Relaxed point defects in CsSb2Se4 (P-1)

Each is one defect in a periodic cell, named by the atoms that it adds and removes. Nearby atoms may have rearranged, and its site needn't be the most stable one. Unless it was free, the lattice is the bulk crystal's, which may come from another functional.

One Se vacancy (Cs10Sb20Se39), relaxed in r2SCAN+rVV10:
69
Lattice="2.2204 8.4288 9.7068 9.1521 -15.1143 -9.5937 12.2989 22.1665 9.7282" pbc="T T T"
Se 9.658 -11.13 -6.806
Se 12.222 -8.667 -5.756
Sb 9.737 -8.805 -5.153
Sb 12.508 -6.062 -4.369
Se 10.012 -6.277 -3.752
Se 6.13 -3.894 -2.809
Se 12.67 -3.845 -2.706
Se 15.05 -0.734 -2.121
Se 9.462 -4.012 -0.76
Se 17.772 2.914 -0.668
Cs 5.088 -1.135 -0.595
Cs 11.688 -1.15 -0.533
Cs 1.449 1.296 0.615
Cs 7.942 1.39 0.59
Cs 14.565 1.512 0.693
Se 8.491 -2.551 0.862
Se 10.219 4.26 0.854
Se 16.79 4.376 0.951
Se 4.623 0.809 2.449
Se 11.205 0.971 2.357
Se 12.945 7.791 2.4
Se 19.511 7.872 2.41
Se 7.037 3.989 2.853
Se 13.584 4.149 2.887
Sb 11.136 3.393 3.269
Sb 12.942 10.201 3.291
Sb 19.489 10.303 3.294
Sb 4.757 3.094 3.635
Se 9.651 6.525 3.822
Se 7.945 -0.317 3.861
Se 16.243 6.592 3.858
Sb 7.165 6.379 4.486
Sb 15.563 13.011 4.517
Sb 13.79 6.43 4.589
Sb 9.965 9.047 5.206
Sb 8.288 2.227 5.263
Sb 16.634 8.939 5.351
Se 7.476 8.842 5.837
Se 14.118 8.972 5.925
Se 15.835 15.838 5.929
Sb 4.125 5.268 6.461
Sb 10.805 5.287 6.521
Sb 12.452 12.129 6.492
Sb 19.116 12.174 6.602
Se 10.012 11.357 6.894
Sb 6.112 11.823 6.886
Se 16.691 11.395 6.957
Se 4.112 7.669 7.393
Se 10.722 7.717 7.409
Se 12.428 14.541 7.422
Se 18.938 14.621 7.505
Se 13.381 11.232 8.917
Se 15.175 18.113 8.919
Se 6.706 11.219 9.249
Cs 9.076 13.998 9.16
Cs 15.605 14.095 9.187
Cs 22.195 14.219 9.226
Cs 11.994 16.677 10.308
Cs 18.548 16.733 10.347
Se 14.237 19.539 10.589
Se 8.617 16.16 12.009
Se 10.984 19.336 12.54
Se 17.638 19.354 12.539
Sb 8.538 18.577 12.972
Se 13.565 21.795 13.58
Sb 11.069 21.61 14.204
Sb 13.862 24.338 14.95
Se 11.386 24.172 15.612
Se 13.996 26.649 16.623
